Relaxed surfaces of AsLi3Zn4S8 (P-4)

Miller indices refer to the conventional cell with roughly a = 5.5 Å, c = 10.6 Å. A slab's termination, or an adsorbate's site, needn't be the most stable one. Unless it was free, the lattice is the bulk crystal's, which may come from another functional.

A (102) slab (6 As, 18 Li, 48 S and 24 Zn atoms), relaxed in r2SCAN with the first 44 atoms held:
96
Lattice="11.0038 0 0 0 15.2197 0 0 0 25.463" pbc="T T F"
Li 2.751 1.297 10.685
Li 8.253 1.297 10.685
Li 2.751 5.122 10.705
Li 8.253 5.122 10.705
S 1.389 7.016 10.664
S 6.891 7.016 10.664
Zn 2.751 8.907 10.685
Zn 8.253 8.907 10.685
S 1.398 10.805 10.7
S 6.9 10.805 10.7
S 1.316 14.559 10.831
S 6.817 14.559 10.831
S 4.186 12.774 12.537
S 9.688 12.774 12.537
S 4.267 1.121 12.578
S 9.769 1.121 12.578
S 4.113 4.994 12.596
S 9.615 4.994 12.596
Zn 0 6.918 12.586
Zn 5.502 6.918 12.586
S 4.104 8.836 12.582
S 9.606 8.836 12.582
Li 0 10.704 12.565
Li 5.502 10.704 12.565
As 0 14.528 12.586
As 5.502 14.528 12.586
Zn 0 3.221 12.699
Zn 5.502 3.221 12.699
Zn 2.751 8.626 14.373
Zn 8.253 8.626 14.373
S 1.235 14.438 14.396
S 6.736 14.438 14.396
Li 2.751 1.144 14.506
Li 8.253 1.144 14.506
S 1.389 3.038 14.465
S 6.891 3.038 14.465
Zn 2.751 4.929 14.486
Zn 8.253 4.929 14.486
S 1.398 6.827 14.501
S 6.9 6.827 14.501
Li 2.751 12.539 14.486
Li 8.253 12.539 14.486
S 1.316 10.581 14.632
S 6.817 10.581 14.632
S 2.089 2.555 7.469
S 10.137 4.926 8.404
S 3.688 1.901 8.522
As 5.513 3.6 8.579
S 9.537 12.684 8.648
S 3.98 12.764 8.649
S 9.861 1.539 8.684
S 4.116 5.286 8.658
S 9.535 8.842 8.692
S 4.005 9.001 8.693
As 0.269 3.126 8.931
Li 5.305 14.56 8.93
Li 10.863 14.564 8.871
Zn 10.786 7.059 9.16
Zn 10.613 10.781 9.242
Zn 5.195 7.226 9.261
Zn 5.102 10.894 9.263
S 6.57 3.174 10.533
Zn 2.734 12.64 10.508
Zn 8.275 12.616 10.49
S 1.378 3.196 10.814
Li 10.774 6.723 16.128
S 4.207 4.956 16.349
S 4.239 8.765 16.284
S 9.666 0.985 16.372
S 4.138 1.062 16.405
Zn 10.928 2.936 16.35
Zn 5.593 2.975 16.403
S 9.577 4.796 16.434
S 9.616 8.795 16.396
As 0.005 10.501 16.403
As 5.508 10.57 16.397
S 9.741 12.314 16.436
S 4.21 12.368 16.386
Zn 5.477 14.418 16.559
Zn 10.983 14.356 16.565
Li 5.814 6.819 16.663
Zn 2.776 3.959 17.557
Zn 2.372 0.94 17.824
Zn 7.898 1.087 17.793
Zn 7.86 4.86 17.965
Li 2.879 8.891 18.146
Li 2.553 12.27 18.124
Li 8.001 8.636 18.235
Li 8.043 12.297 18.15
S 6.996 14.301 18.176
S 1.05 10.356 18.296
S 6.449 10.506 18.31
S 1.422 14.224 18.269
S 1.206 2.821 18.414
S 6.768 2.91 18.382
S 6.97 6.718 18.664

A (102) slab (3 As, 9 Li, 24 S and 12 Zn atoms), relaxed in r2SCAN with the first 16 atoms held:
48
Lattice="5.5019 0 0 0 15.2197 0 0 0 23.7572" pbc="T T F"
S 4.186 1.532 10.831
As 0 3.286 10.88
S 4.267 5.099 10.873
S 4.113 8.972 10.89
Zn 0 10.896 10.88
S 4.104 12.814 10.876
Li 0 14.681 10.859
Zn 0 7.199 10.993
S 1.235 3.197 12.69
Zn 2.751 12.604 12.667
Li 2.751 1.297 12.78
Li 2.751 5.122 12.801
S 1.389 7.016 12.759
Zn 2.751 8.907 12.78
S 1.398 10.805 12.795
S 1.316 14.559 12.926
S 4.152 5.585 6.909
S 4.065 1.474 6.997
As 0.026 7.258 7.05
S 4.208 9.056 6.959
S 4.082 12.866 7.009
Li 5.258 3.468 7.193
Zn 5.224 11.028 7.565
Zn 5.133 14.8 7.589
Zn 2.738 1.412 8.804
Li 2.781 5.343 8.914
Li 2.748 9.003 8.945
Zn 2.756 12.842 8.929
S 1.214 7.173 8.969
S 1.412 10.949 9.015
S 1.433 14.762 9.018
S 1.311 3.334 9.101
S 4.154 8.82 14.64
S 4.179 12.766 14.64
S 4.228 1.115 14.683
S 4.196 4.989 14.652
Zn 0.003 6.928 14.704
As 0.004 14.519 14.699
Zn 0.004 3.123 14.843
Li 0.116 10.732 14.869
Zn 2.443 5.015 16.066
Zn 2.448 8.725 16.139
Li 2.574 1.057 16.424
S 1.5 3.055 16.498
Li 2.631 12.73 16.49
S 1.328 6.863 16.626
S 0.988 14.483 16.6
S 1.668 10.688 16.651

A (001) slab (1 As, 3 Li, 8 S and 4 Zn atoms), relaxed in r2SCAN with the first 6 atoms held:
16
Lattice="5.5019 0 0 0 5.5019 0 0 0 24.4463" pbc="T T F"
S 1.389 1.398 10.824
S 4.113 4.104 10.824
Zn 0 2.751 11.975
Li 2.751 0 12.103
S 4.267 1.316 13.512
S 1.235 4.186 13.512
Zn 2.751 0 7.921
S 4.253 1.482 8.129
S 1.249 4.02 8.129
Zn 0 0 9.508
Zn 2.751 2.751 9.463
As 0 0 14.767
Li 2.751 2.751 14.786
S 1.373 1.064 16.068
S 4.129 4.438 16.068
Li 0 2.751 16.678

A (101) slab (3 As, 9 Li, 24 S and 12 Zn atoms), relaxed in r2SCAN with the first 20 atoms held:
48
Lattice="5.5019 0 0 0 11.867 0 0 0 28.1725" pbc="T T F"
Li 0 5.687 11.367
Li 2.751 11.67 11.393
S 1.235 9.811 11.905
S 4.104 3.923 11.98
Zn 0 2.107 12.598
Li 2.751 8.041 12.598
S 4.113 0.288 13.224
S 1.316 6.233 13.364
Zn 2.751 4.298 13.745
Zn 0 10.508 13.89
S 1.398 2.634 14.442
S 4.267 8.48 14.449
Zn 2.751 0.832 15.036
As 0 6.765 15.036
S 4.186 5.088 15.552
S 1.389 10.9 15.622
Li 0 3.136 16.242
Li 2.751 9.119 16.268
S 1.235 7.26 16.78
S 4.104 1.372 16.855
S 4.004 6.437 6.899
S 2.145 1.107 7.423
Li 2.696 10.684 7.845
Zn 0.071 5.659 8.092
S 3.721 2.261 8.263
S 1.323 8.751 8.415
Zn 2.899 6.949 8.771
Zn 0.251 1.12 8.884
S 4.417 11.017 9.478
S 1.565 5.218 9.631
As 0.075 9.289 10.111
Zn 2.774 3.209 10.213
S 4.225 7.638 10.665
S 1.304 1.586 10.832
Zn 0.022 11.495 17.415
Li 2.704 5.416 17.452
S 4.208 9.629 18.126
S 1.236 3.655 18.179
Zn 2.785 1.941 18.643
Zn 5.448 7.828 18.834
S 1.465 0.107 19.299
S 4.234 5.878 19.259
Zn 2.399 9.909 19.428
As 0.122 4.257 20.05
Li 5.107 0.641 20.484
S 4.056 2.71 20.529
S 1.372 8.287 20.541
Li 2.55 6.348 20.787

A (111) slab (3 As, 9 Li, 24 S and 12 Zn atoms), relaxed in r2SCAN with the first 19 atoms held:
48
Lattice="7.7809 0 0 3.8904 11.2112 0 0 0 24.7065" pbc="T T F"
Zn 3.89 3.581 10.379
Zn 7.781 3.581 10.379
S 7.724 10.405 10.679
S 3.948 10.306 10.945
Li 5.836 0.467 11.301
Zn 1.945 0.587 11.346
S 9.868 7.361 11.717
S 5.694 7.322 11.824
As 3.89 8.511 12.203
Li 7.781 8.511 12.203
S 7.775 4.154 12.638
S 3.897 4.136 12.686
Zn 5.836 5.224 13.061
Li 1.945 5.344 13.106
S 1.971 0.993 13.563
S 5.81 0.989 13.575
Zn 3.89 2.231 14.028
Zn 7.781 2.231 14.028
S 3.833 9.055 14.327
S 4.384 0.306 7.225
S 6.26 8.684 7.839
S 0.678 1.078 7.932
Li 1.805 4.174 8.011
Zn 6.179 1.224 8.239
S 9.812 8.636 8.217
As 7.963 9.778 8.515
Li 4.267 9.838 8.55
S 3.739 5.245 8.843
S 7.86 5.421 9.05
Li 5.803 6.571 9.194
Zn 9.768 6.62 9.423
S 1.576 2.042 9.596
S 5.8 2.39 10.074
S 7.855 8.882 14.524
Zn 9.656 10.349 14.93
Li 5.894 10.222 14.965
S 6.005 6.021 15.356
S 9.634 5.987 15.523
Li 3.933 7.14 15.708
As 7.771 7.261 16.084
Zn 1.866 3.828 16.236
S 7.74 2.705 16.357
S 3.848 2.793 16.358
Li 5.837 3.989 16.529
Zn 7.854 0.543 17.082
Zn 3.813 0.588 17.055
S 9.725 10.703 17.213
S 5.839 10.601 17.337

A (112) slab (12 As, 36 Li, 96 S and 48 Zn atoms), relaxed in r2SCAN with the first 69 atoms held:
192
Lattice="15.2197 0 0 -3.2861 20.0616 0 0 0 26.4312" pbc="T T F"
Li 1.451 1.4 10.939
Li 5.429 8.088 10.939
Li 9.406 14.775 10.939
Zn 9.188 1.325 11.048
Li 5.275 1.389 10.955
Zn 12.885 1.389 10.955
Zn -0.346 4.732 10.955
As 7.264 4.732 10.955
Li 11.088 4.721 10.972
Zn 13.166 8.012 11.048
Zn 1.643 8.076 10.955
Li 9.253 8.076 10.955
Li -0.154 11.408 10.972
Zn 3.632 11.42 10.955
As 11.242 11.42 10.955
Zn 1.924 14.699 11.048
Li -1.989 14.763 10.955
Zn 5.621 14.763 10.955
As 0 18.107 10.955
Li 3.824 18.095 10.972
Zn 7.61 18.107 10.955
S 7.233 4.818 13.147
S 11.211 11.505 13.147
S -0.031 18.192 13.147
S 8.978 1.419 13.291
S 12.82 1.435 13.285
S 3.376 4.617 13.295
S -0.444 4.783 13.326
S 10.987 4.811 13.301
S 1.578 8.122 13.285
S 12.956 8.107 13.291
S 7.354 11.304 13.295
S -0.255 11.498 13.301
S 3.534 11.47 13.326
S 1.714 14.794 13.291
S 5.556 14.809 13.285
S 11.331 17.991 13.295
S 3.723 18.185 13.301
S 7.512 18.158 13.326
S 5.04 1.462 13.375
S 1.473 1.552 13.387
S 9.018 8.149 13.375
S 5.451 8.239 13.387
S -2.224 14.836 13.375
S 9.429 14.927 13.387
Zn 14.593 2.636 13.99
Zn 3.351 9.323 13.99
Zn 7.329 16.011 13.99
As 3.286 2.572 14.083
Li 7.11 2.56 14.099
Zn 10.896 2.572 14.083
Li 1.451 5.927 14.066
Li 5.275 5.916 14.083
Zn 12.885 5.916 14.083
Li 11.088 9.248 14.099
Zn -0.346 9.259 14.083
As 7.264 9.259 14.083
Zn 1.643 12.603 14.083
Li 5.429 12.614 14.066
Li 9.253 12.603 14.083
Li -0.154 15.935 14.099
Zn 3.632 15.946 14.083
As 11.242 15.946 14.083
Li -1.989 19.29 14.083
Zn 5.621 19.29 14.083
Li 9.406 19.302 14.066
Zn 9.188 5.851 14.176
Zn -2.054 12.539 14.176
Zn 1.924 19.226 14.176
S 6.148 6.181 6.519
S 10.125 12.869 6.519
S -1.116 19.556 6.519
S 0.159 2.999 6.764
S 4.137 9.686 6.764
S 8.115 16.373 6.764
S 7.767 2.267 6.908
S 11.745 8.954 6.908
S 0.503 15.641 6.908
S 13.205 5.868 6.993
S 9.718 6.049 7.015
S 1.963 12.556 6.993
S -1.524 12.736 7.015
S 5.941 19.243 6.993
S 2.454 19.423 7.015
Zn 0.476 0.757 7.116
Zn 4.454 7.444 7.116
Zn 8.432 14.131 7.116
Li 5.896 3.931 7.242
Li 9.874 10.618 7.242
Li -1.368 17.305 7.242
As 7.515 0.342 7.825
S 3.916 2.69 7.828
As 11.492 7.029 7.825
S 7.894 9.377 7.828
As 0.251 13.716 7.825
S 11.872 16.064 7.828
Li 11.294 0.142 7.936
Zn 3.749 0.329 7.888
Li 0.053 6.83 7.936
Zn 7.726 7.016 7.888
Li 4.03 13.517 7.936
Zn 11.704 13.704 7.888
Li 9.203 3.861 8.004
S 2.562 6.306 8.046
Li 13.18 10.548 8.004
S 6.54 12.994 8.046
Li 1.939 17.235 8.004
S 10.518 19.681 8.046
Zn 1.895 3.768 8.06
Zn 13.756 3.895 8.055
Zn 5.873 10.455 8.06
Zn 2.514 10.582 8.055
Zn 9.85 17.142 8.06
Zn 6.492 17.269 8.055
S 5.024 3.431 9.532
S 9.002 10.118 9.532
S -2.24 16.805 9.532
S 14.569 0.034 9.976
S 7.321 0.306 10.036
S 3.327 6.721 9.976
S 11.299 6.993 10.036
S 7.305 13.408 9.976
S 0.057 13.68 10.036
S 12.993 3.55 10.108
S 1.751 10.237 10.108
S 5.729 16.924 10.108
S 3.471 0.152 10.226
S 10.999 0.274 10.207
S 7.449 6.839 10.226
S -0.243 6.962 10.207
S 11.427 13.526 10.226
S 3.735 13.649 10.207
S 1.473 3.577 10.272
S 9.156 3.641 10.336
S 5.451 10.264 10.272
S 13.134 10.328 10.336
S 1.892 17.016 10.336
S 9.428 16.951 10.272
Zn 3.426 4.525 10.938
Zn 7.404 11.212 10.938
Zn 11.382 17.899 10.938
S 14.772 2.42 16.414
S 3.53 9.107 16.414
S 7.508 15.794 16.414
S 10.881 2.649 16.482
S 1.542 5.938 16.526
S 12.903 5.949 16.524
S 9.005 6 16.522
S -0.361 9.336 16.482
S 1.661 12.636 16.524
S 5.52 12.625 16.526
S 12.983 12.687 16.522
S 3.617 16.024 16.482
S 5.639 19.323 16.524
S 9.498 19.312 16.526
S 1.741 19.374 16.522
S 6.922 2.718 16.608
S 5.088 5.928 16.63
S 10.899 9.406 16.608
S 9.066 12.615 16.63
S -0.342 16.093 16.608
S -2.176 19.302 16.63
Zn 10.838 0.429 16.668
Zn 7.004 0.454 16.684
Zn 8.923 3.738 16.674
Zn -0.404 7.116 16.668
Zn 10.982 7.142 16.684
Zn 12.901 10.426 16.674
Zn -0.26 13.829 16.684
Zn 3.574 13.803 16.668
Zn 1.659 17.113 16.674
Li 12.888 3.655 17.175
Li 1.646 10.342 17.175
Li 5.624 17.029 17.175
Zn 4.871 3.705 17.309
Zn 8.849 10.392 17.309
Zn -2.393 17.079 17.309
As 14.555 0.416 17.39
Li 3.123 0.603 17.37
As 3.313 7.103 17.39
Li 7.101 7.29 17.37
As 7.291 13.79 17.39
Li 11.079 13.978 17.37
Li 1.545 3.579 17.469
Li 5.523 10.267 17.469
Li 9.501 16.954 17.469
S 3.381 2.627 18.41
S 7.359 9.314 18.41
S 11.337 16.001 18.41
S 14.415 0.627 19.417
S 3.174 7.315 19.417
S 7.151 14.002 19.417
